Relaxed surfaces of Co3V8O24 (P-1)

Miller indices refer to the conventional cell with roughly a = 7.0 Å, b = 9.9 Å, c = 6.5 Å, alpha = 99.9°, beta = 104.1°, gamma = 110.8°. A slab's termination, or an adsorbate's site, needn't be the most stable one. Unless it was free, the lattice is the bulk crystal's, which may come from another functional.

A (010) slab (6 Co, 48 O and 16 V atoms), relaxed in r2SCAN+U with the first 34 atoms held:
70
Lattice="8.3743 0 0 -0.5607 10.6642 0 0 0 24.0399" pbc="T T F"
O 7.926 2.706 8.601
O 3.458 8.038 8.601
O 2.318 2.631 8.748
O 6.225 7.963 8.748
O 3.096 0.002 8.84
O 7.002 5.334 8.84
V 2.945 4.494 9.479
V 6.852 9.827 9.479
V 2.987 1.35 9.862
V 6.894 6.682 9.862
O 7.222 0.447 10.536
O 2.754 5.779 10.536
O 6.282 3.219 10.621
O 1.815 8.551 10.621
O 3.524 3.188 10.7
O 7.431 8.52 10.7
O 4.48 1.071 10.843
Co 8.189 2.129 10.772
O 0.012 6.403 10.843
Co 3.722 7.461 10.772
O 1.722 1.04 10.922
O 5.629 6.372 10.922
O 0.783 3.811 11.007
O 4.69 9.143 11.007
V 5.018 2.908 11.681
V 0.55 8.241 11.681
V 0.592 5.096 12.064
V 4.499 10.428 12.064
O 4.909 4.257 12.703
O 0.441 9.589 12.703
O 5.687 1.628 12.795
O 1.219 6.96 12.795
O 0.079 1.553 12.942
O 3.985 6.885 12.942
O 6.321 1.119 5.741
O 1.853 6.453 5.744
O 1.095 2.194 6.406
O 5.002 7.527 6.405
O -0.018 4.644 6.607
O 3.888 9.978 6.608
V 5.457 0.727 6.991
V 0.988 6.059 6.993
V 0.819 3.253 7.532
V 4.726 8.585 7.533
O 5.207 2.205 7.98
O 1.899 4.899 8.025
O 0.739 7.537 7.982
O 5.807 10.231 8.024
Co 6.165 3.594 8.684
Co 1.697 8.926 8.685
O 4.424 4.692 8.812
O -0.043 10.024 8.812
O 7.487 4.898 12.731
O 3.02 10.231 12.731
Co 1.839 0.664 12.858
Co 5.746 5.996 12.858
O 1.637 4.692 13.519
O 5.544 10.024 13.519
O 2.798 2.054 13.561
O 6.704 7.386 13.562
V 7.185 1.005 14.011
V 2.717 6.338 14.011
V 2.549 3.532 14.55
V 6.455 8.864 14.551
O 3.555 4.947 14.936
O 7.462 10.277 14.936
O 6.909 2.063 15.138
O 2.442 7.398 15.137
O 1.685 3.138 15.8
O 5.591 8.47 15.8

A (010) slab with H added as an adsorbate (6 Co, 1 H, 48 O and 16 V atoms, net moment 1 μB), relaxed in r2SCAN+U with the first 24 atoms held:
71
Lattice="8.3743 0 0 -0.5607 10.6642 0 0 0 24.0399" pbc="T T F"
O 6.321 1.119 5.74
O 1.853 6.453 5.743
O 1.095 2.194 6.405
O 5.002 7.527 6.404
O -0.018 4.644 6.606
O 3.888 9.978 6.607
V 5.457 0.727 6.991
V 0.988 6.059 6.992
V 0.819 3.253 7.531
V 4.726 8.585 7.532
O 5.207 2.205 7.979
O 1.899 4.899 8.024
O 0.739 7.537 7.981
O 5.807 10.231 8.023
O 7.926 2.706 8.6
O 3.458 8.038 8.6
O 2.318 2.631 8.747
Co 6.165 3.594 8.683
O 6.225 7.963 8.747
Co 1.697 8.926 8.684
O 3.096 0.002 8.839
O 4.424 4.692 8.811
O 7.002 5.334 8.839
O -0.043 10.024 8.812
V 2.986 4.436 9.504
V 6.889 9.77 9.501
V 2.916 1.355 9.822
V 6.823 6.688 9.829
O 7.174 0.42 10.489
O 2.708 5.731 10.531
O 6.277 3.166 10.611
O 1.834 8.516 10.622
Co 8.141 2.111 10.71
O 3.502 3.146 10.744
O 0.015 6.417 10.744
O 4.419 1.022 10.806
Co 3.7 7.422 10.754
O 7.396 8.515 10.798
O 1.634 1.043 10.887
O 5.564 6.378 10.888
O 0.712 3.799 10.997
O 4.658 9.122 11.016
V 5.022 2.802 11.704
V 0.567 8.218 11.699
V 0.436 5.123 11.985
V 4.358 10.407 12.043
O 5.703 1.45 12.737
O 7.357 4.947 12.684
O 0.451 9.548 12.733
O 2.906 10.177 12.742
Co 1.79 0.649 12.821
O 4.903 4.043 12.77
O 1.098 6.906 12.816
O 0.043 1.516 12.923
Co 5.597 5.93 12.914
O 3.887 6.911 12.941
O 1.558 4.673 13.437
O 2.764 2.017 13.52
O 5.501 9.922 13.486
H 7.73 7.051 13.924
V 7.129 0.998 13.966
V 2.651 6.285 13.991
O 6.793 7.305 13.978
V 2.443 3.505 14.47
V 6.313 8.959 14.715
O 3.474 4.889 14.897
O 6.822 2.12 15.021
O 2.3 7.308 15.136
O 7.34 10.314 15.059
O 1.555 3.104 15.703
O 5.341 8.692 15.92

A (010) slab with H added as an adsorbate (6 Co, 1 H, 48 O and 16 V atoms, net moment 1 μB), relaxed in r2SCAN+U with the first 24 atoms held:
71
Lattice="8.3743 0 0 -0.5607 10.6642 0 0 0 24.0399" pbc="T T F"
O 6.321 1.119 5.74
O 1.853 6.453 5.743
O 1.095 2.194 6.405
O 5.002 7.527 6.404
O -0.018 4.644 6.606
O 3.888 9.978 6.607
V 5.457 0.727 6.991
V 0.988 6.059 6.992
V 0.819 3.253 7.531
V 4.726 8.585 7.532
O 5.207 2.205 7.979
O 1.899 4.899 8.024
O 0.739 7.537 7.981
O 5.807 10.231 8.023
O 7.926 2.706 8.6
O 3.458 8.038 8.6
O 2.318 2.631 8.747
Co 6.165 3.594 8.683
O 6.225 7.963 8.747
Co 1.697 8.926 8.684
O 3.096 0.002 8.839
O 4.424 4.692 8.811
O 7.002 5.334 8.839
O -0.043 10.024 8.812
V 2.986 4.434 9.501
V 6.89 9.771 9.499
V 2.901 1.357 9.832
V 6.826 6.687 9.821
O 7.175 0.407 10.502
O 2.698 5.742 10.5
O 6.206 3.131 10.631
O 1.809 8.492 10.628
Co 8.125 2.1 10.73
O 3.495 3.165 10.743
O 1.603 1.045 10.833
O 4.408 1.039 10.835
O -0.02 6.393 10.8
Co 3.689 7.431 10.758
O 7.405 8.489 10.775
O 5.556 6.365 10.891
O 0.694 3.788 11.048
O 4.656 9.125 11.051
V 0.56 8.107 11.675
V 4.966 2.802 11.768
V 0.44 5.076 12.083
V 4.33 10.415 12.071
O 5.755 1.479 12.744
O 4.931 4.188 12.729
O 2.867 10.173 12.717
O 7.348 4.89 12.751
Co 5.613 5.943 12.825
O 1.173 6.844 12.758
O 3.888 6.85 12.849
O 0.454 9.451 12.796
Co 1.876 0.76 12.859
O 0.059 1.481 13.019
O 3.123 2.232 13.308
O 1.564 4.652 13.506
O 5.323 9.956 13.62
O 6.515 7.284 13.665
H -0.1 9.561 13.694
V 7.136 0.857 13.964
V 2.674 6.273 13.995
V 2.625 3.477 14.406
V 6.175 8.729 14.604
O 7.478 9.954 14.762
O 3.54 4.959 14.896
O 2.354 7.365 15.08
O 6.869 1.769 15.21
O 1.818 2.828 15.593
O 5.421 8.417 15.947

A (010) slab with H added as an adsorbate (6 Co, 1 H, 48 O and 16 V atoms, net moment 3 μB), relaxed in r2SCAN+U with the first 24 atoms held:
71
Lattice="8.3743 0 0 -0.5607 10.6642 0 0 0 24.0399" pbc="T T F"
O 6.321 1.119 5.74
O 1.853 6.453 5.743
O 1.095 2.194 6.405
O 5.002 7.527 6.404
O -0.018 4.644 6.606
O 3.888 9.978 6.607
V 5.457 0.727 6.991
V 0.988 6.059 6.992
V 0.819 3.253 7.531
V 4.726 8.585 7.532
O 5.207 2.205 7.979
O 1.899 4.899 8.024
O 0.739 7.537 7.981
O 5.807 10.231 8.023
O 7.926 2.706 8.6
O 3.458 8.038 8.6
O 2.318 2.631 8.747
Co 6.165 3.594 8.683
O 6.225 7.963 8.747
Co 1.697 8.926 8.684
O 3.096 0.002 8.839
O 4.424 4.692 8.811
O 7.002 5.334 8.839
O -0.043 10.024 8.812
V 2.99 4.433 9.503
V 6.894 9.746 9.501
V 2.908 1.361 9.812
V 6.809 6.683 9.848
O 7.161 0.386 10.516
O 2.701 5.726 10.515
O 6.28 3.154 10.61
O 1.814 8.46 10.619
O 4.463 1.052 10.718
Co 8.139 2.084 10.712
Co 3.704 7.396 10.717
O 3.483 3.145 10.758
O 7.43 8.48 10.763
O 1.625 1.053 10.888
O -0.049 6.361 10.874
O 5.532 6.364 10.852
O 4.652 9.105 10.959
O 0.646 3.776 11.15
V 5.028 2.83 11.704
V 0.577 8.139 11.731
V 4.338 10.43 11.925
V 0.382 5.103 12.134
O 2.882 10.196 12.613
O 5.673 1.472 12.748
O 4.904 4.154 12.675
O 0.482 9.497 12.72
Co 1.774 0.613 12.809
O 7.295 4.944 12.847
O 1.249 6.84 12.814
O 0.009 1.405 12.99
Co 5.668 5.857 12.964
O 3.977 6.768 12.975
O 5.352 9.911 13.449
O 2.725 1.982 13.54
O 1.489 4.627 13.591
O 6.609 7.443 13.57
V 7.073 0.838 13.967
V 2.719 6.205 14.006
V 2.415 3.433 14.537
V 6.125 8.749 14.493
O 3.517 4.784 14.894
O 7.248 9.982 14.92
O 6.811 1.837 15.148
O 2.568 7.266 15.192
H 4.168 7.911 15.694
O 1.621 3.004 15.826
O 5.05 8.346 15.785

A (010) slab with H added as an adsorbate (6 Co, 1 H, 48 O and 16 V atoms, net moment 3 μB), relaxed in r2SCAN+U with the first 24 atoms held:
71
Lattice="8.3743 0 0 -0.5607 10.6642 0 0 0 24.0399" pbc="T T F"
O 6.321 1.119 5.74
O 1.853 6.453 5.743
O 1.095 2.194 6.405
O 5.002 7.527 6.404
O -0.018 4.644 6.606
O 3.888 9.978 6.607
V 5.457 0.727 6.991
V 0.988 6.059 6.992
V 0.819 3.253 7.531
V 4.726 8.585 7.532
O 5.207 2.205 7.979
O 1.899 4.899 8.024
O 0.739 7.537 7.981
O 5.807 10.231 8.023
O 7.926 2.706 8.6
O 3.458 8.038 8.6
O 2.318 2.631 8.747
Co 6.165 3.594 8.683
O 6.225 7.963 8.747
Co 1.697 8.926 8.684
O 3.096 0.002 8.839
O 4.424 4.692 8.811
O 7.002 5.334 8.839
O -0.043 10.024 8.812
V 2.987 4.418 9.501
V 6.898 9.76 9.51
V 2.901 1.352 9.846
V 6.825 6.692 9.817
O 7.168 0.407 10.511
O 2.695 5.718 10.511
Co 8.182 2.074 10.595
O 6.254 3.133 10.621
O 1.827 8.49 10.612
O -0.011 6.387 10.732
Co 3.672 7.412 10.748
O 1.616 1.036 10.839
O 3.527 3.151 10.76
O 7.396 8.49 10.765
O 4.426 1.029 10.873
O 5.546 6.377 10.897
O 0.711 3.773 10.951
O 4.6 9.108 11.079
V 5.029 2.808 11.747
V 0.577 8.156 11.711
V 0.441 5.089 11.953
V 4.344 10.422 12.077
O 4.956 4.159 12.738
O 7.362 4.872 12.663
O 1.21 6.814 12.732
O 0.467 9.461 12.722
O 5.769 1.5 12.827
Co 5.677 5.947 12.814
O 2.91 10.214 12.833
O 3.934 6.76 12.941
Co 1.854 0.479 12.979
O 0.124 1.317 13.062
O 2.813 2.073 13.438
O 1.539 4.599 13.373
O 5.519 9.944 13.483
O 6.654 7.306 13.573
V 7.209 0.867 13.994
V 2.648 6.163 13.985
V 2.319 3.378 14.424
V 6.338 8.753 14.527
O 3.362 4.745 14.928
O 7.375 10.183 14.951
O 2.315 7.209 15.111
O 7.067 2.076 15.216
H 7.937 2.505 15.455
O 1.236 2.909 15.522
O 5.422 8.367 15.742

A (010) slab with H added as an adsorbate (6 Co, 1 H, 48 O and 16 V atoms, net moment 1 μB), relaxed in r2SCAN+U with the first 24 atoms held:
71
Lattice="8.3743 0 0 -0.5607 10.6642 0 0 0 24.0399" pbc="T T F"
O 6.321 1.119 5.74
O 1.853 6.453 5.743
O 1.095 2.194 6.405
O 5.002 7.527 6.404
O -0.018 4.644 6.606
O 3.888 9.978 6.607
V 5.457 0.727 6.991
V 0.988 6.059 6.992
V 0.819 3.253 7.531
V 4.726 8.585 7.532
O 5.207 2.205 7.979
O 1.899 4.899 8.024
O 0.739 7.537 7.981
O 5.807 10.231 8.023
O 7.926 2.706 8.6
O 3.458 8.038 8.6
O 2.318 2.631 8.747
Co 6.165 3.594 8.683
O 6.225 7.963 8.747
Co 1.697 8.926 8.684
O 3.096 0.002 8.839
O 4.424 4.692 8.811
O 7.002 5.334 8.839
O -0.043 10.024 8.812
V 2.986 4.432 9.505
V 6.896 9.76 9.511
V 2.924 1.355 9.831
V 6.83 6.693 9.817
O 7.165 0.411 10.511
O 2.704 5.742 10.5
Co 8.171 2.084 10.618
O 6.251 3.157 10.629
O 1.831 8.508 10.609
O -0.008 6.381 10.737
Co 3.678 7.438 10.744
O 4.446 1.06 10.822
O 3.506 3.175 10.78
O 7.41 8.49 10.758
O 1.647 1.032 10.862
O 5.553 6.381 10.895
O 0.726 3.776 10.954
O 4.659 9.12 11.01
V 5.017 2.851 11.749
V 0.58 8.146 11.71
V 0.458 5.088 11.964
V 4.372 10.426 12.02
O 4.955 4.201 12.744
O 7.38 4.877 12.679
O 1.237 6.803 12.712
O 2.953 10.161 12.742
O 5.697 1.535 12.832
Co 5.699 5.979 12.815
O 0.462 9.405 12.763
Co 1.812 0.588 12.884
O -0.007 1.453 12.925
O 3.957 6.795 12.944
O 1.571 4.604 13.382
O 6.698 7.358 13.524
O 5.534 9.988 13.46
O 2.874 2.094 13.592
V 7.168 0.948 13.95
V 2.663 6.204 13.984
V 2.33 3.434 14.495
V 6.431 8.823 14.474
O 7.433 10.293 14.867
O 3.363 4.817 14.977
O 2.308 7.276 15.08
O 7.04 2.14 15.189
H 7.905 2.562 15.454
O 1.212 2.996 15.574
O 5.566 8.434 15.725

A (010) slab with H added as an adsorbate (6 Co, 1 H, 48 O and 16 V atoms, net moment 1 μB), relaxed in r2SCAN+U with the first 24 atoms held:
71
Lattice="8.3743 0 0 -0.5607 10.6642 0 0 0 24.0399" pbc="T T F"
O 6.321 1.119 5.74
O 1.853 6.453 5.743
O 1.095 2.194 6.405
O 5.002 7.527 6.404
O -0.018 4.644 6.606
O 3.888 9.978 6.607
V 5.457 0.727 6.991
V 0.988 6.059 6.992
V 0.819 3.253 7.531
V 4.726 8.585 7.532
O 5.207 2.205 7.979
O 1.899 4.899 8.024
O 0.739 7.537 7.981
O 5.807 10.231 8.023
O 7.926 2.706 8.6
O 3.458 8.038 8.6
O 2.318 2.631 8.747
Co 6.165 3.594 8.683
O 6.225 7.963 8.747
Co 1.697 8.926 8.684
O 3.096 0.002 8.839
O 4.424 4.692 8.811
O 7.002 5.334 8.839
O -0.043 10.024 8.812
V 2.986 4.428 9.504
V 6.896 9.76 9.509
V 2.913 1.353 9.838
V 6.829 6.693 9.815
O 7.164 0.407 10.516
O 2.702 5.736 10.504
Co 8.173 2.079 10.623
O 6.248 3.148 10.63
O 1.837 8.508 10.608
O -0.007 6.383 10.735
Co 3.677 7.432 10.742
O 4.436 1.05 10.842
O 3.513 3.171 10.777
O 7.406 8.486 10.753
O 1.635 1.04 10.857
O 5.552 6.379 10.894
O 0.72 3.775 10.956
O 4.656 9.12 11.017
V 0.58 8.148 11.702
V 5.016 2.844 11.756
V 0.46 5.09 11.961
V 4.383 10.424 12.028
O 4.964 4.199 12.744
O 7.385 4.879 12.681
O 1.236 6.811 12.713
O 0.448 9.419 12.741
O 5.725 1.527 12.831
Co 5.701 5.976 12.813
O 2.968 10.15 12.782
Co 1.872 0.548 12.933
O 3.959 6.801 12.935
O 0.043 1.412 12.951
O 1.583 4.616 13.372
O 2.906 2.132 13.502
O 6.7 7.346 13.533
O 5.553 9.978 13.457
V 7.195 0.931 13.956
V 2.668 6.215 13.978
V 2.366 3.438 14.458
V 6.425 8.809 14.485
O 7.433 10.269 14.89
O 3.381 4.826 14.961
O 2.317 7.285 15.077
O 7.072 2.135 15.185
H 7.941 2.553 15.438
O 1.26 2.958 15.531
O 5.54 8.424 15.722

A (010) slab with H added as an adsorbate (6 Co, 1 H, 48 O and 16 V atoms, net moment 1 μB), relaxed in r2SCAN+U with the first 24 atoms held:
71
Lattice="8.3743 0 0 -0.5607 10.6642 0 0 0 24.0399" pbc="T T F"
O 6.321 1.119 5.74
O 1.853 6.453 5.743
O 1.095 2.194 6.405
O 5.002 7.527 6.404
O -0.018 4.644 6.606
O 3.888 9.978 6.607
V 5.457 0.727 6.991
V 0.988 6.059 6.992
V 0.819 3.253 7.531
V 4.726 8.585 7.532
O 5.207 2.205 7.979
O 1.899 4.899 8.024
O 0.739 7.537 7.981
O 5.807 10.231 8.023
O 7.926 2.706 8.6
O 3.458 8.038 8.6
O 2.318 2.631 8.747
Co 6.165 3.594 8.683
O 6.225 7.963 8.747
Co 1.697 8.926 8.684
O 3.096 0.002 8.839
O 4.424 4.692 8.811
O 7.002 5.334 8.839
O -0.043 10.024 8.812
V 2.988 4.432 9.503
V 6.893 9.755 9.504
V 2.911 1.361 9.812
V 6.815 6.683 9.842
O 7.17 0.4 10.51
O 2.698 5.725 10.516
O 6.296 3.17 10.604
O 1.809 8.472 10.621
O 4.463 1.041 10.728
Co 8.147 2.099 10.708
O 3.494 3.136 10.74
Co 3.692 7.407 10.723
O 7.418 8.493 10.776
O 1.631 1.055 10.888
O -0.055 6.372 10.864
O 5.538 6.365 10.866
O 4.664 9.109 10.959
O 0.695 3.786 11.1
V 5.035 2.807 11.688
V 0.57 8.171 11.738
V 4.359 10.423 11.939
V 0.425 5.098 12.104
O 2.904 10.195 12.634
O 5.705 1.458 12.726
O 4.881 4.085 12.698
O 0.487 9.53 12.724
Co 1.802 0.641 12.814
O 7.37 4.871 12.848
O 1.213 6.87 12.818
Co 5.706 5.906 12.905
O 3.926 6.853 12.908
O 0.038 1.443 12.988
O 2.776 2.011 13.513
O 1.557 4.657 13.544
O 5.399 9.922 13.455
O 6.659 7.488 13.729
V 7.099 0.888 13.967
V 2.722 6.277 13.976
V 2.509 3.488 14.5
V 6.15 8.825 14.576
O 3.572 4.868 14.859
O 7.264 10.077 14.978
O 6.807 1.926 15.107
O 2.583 7.333 15.168
H 4.165 8.002 15.733
O 1.716 3.07 15.792
O 5.026 8.47 15.844

A (010) slab (6 Co, 48 O and 16 V atoms), relaxed in r2SCAN+U with the first 24 atoms held:
70
Lattice="8.3743 0 0 -0.5607 10.6642 0 0 0 24.0399" pbc="T T F"
O 6.321 1.119 5.74
O 1.853 6.453 5.743
O 1.095 2.194 6.405
O 5.002 7.527 6.404
O -0.018 4.644 6.606
O 3.888 9.978 6.607
V 5.457 0.727 6.991
V 0.988 6.059 6.992
V 0.819 3.253 7.531
V 4.726 8.585 7.532
O 5.207 2.205 7.979
O 1.899 4.899 8.024
O 0.739 7.537 7.981
O 5.807 10.231 8.023
O 7.926 2.706 8.6
O 3.458 8.038 8.6
O 2.318 2.631 8.747
Co 6.165 3.594 8.683
O 6.225 7.963 8.747
Co 1.697 8.926 8.684
O 3.096 0.002 8.839
O 4.424 4.692 8.811
O 7.002 5.334 8.839
O -0.043 10.024 8.812
V 2.985 4.44 9.506
V 6.892 9.772 9.507
V 2.925 1.359 9.818
V 6.832 6.691 9.818
O 7.172 0.418 10.5
O 2.706 5.75 10.5
O 6.282 3.17 10.612
O 1.814 8.502 10.613
Co 8.149 2.108 10.747
Co 3.681 7.44 10.746
O 4.453 1.063 10.763
O 3.495 3.169 10.772
O -0.015 6.395 10.765
O 7.403 8.501 10.772
O 1.643 1.051 10.887
O 5.55 6.384 10.887
O 0.741 3.805 11.019
O 4.648 9.137 11.016
V 5.031 2.847 11.712
V 0.564 8.179 11.713
V 0.435 5.109 12.021
V 4.342 10.442 12.019
O 5.668 1.519 12.746
O 4.932 4.186 12.714
O 7.339 4.886 12.678
O 1.201 6.851 12.748
O 0.464 9.518 12.717
O 2.872 10.219 12.677
Co 1.756 0.65 12.819
Co 5.663 5.983 12.817
O 0.005 1.485 12.888
O 3.912 6.818 12.89
O 1.481 4.648 13.519
O 5.391 9.98 13.514
O 2.714 2.016 13.553
O 6.622 7.349 13.551
V 7.126 0.903 13.978
V 2.659 6.235 13.979
V 2.386 3.474 14.528
V 6.293 8.807 14.526
O 3.463 4.841 14.892
O 7.368 10.175 14.894
O 6.836 1.963 15.099
O 2.37 7.294 15.101
O 1.544 3.07 15.792
O 5.448 8.401 15.787
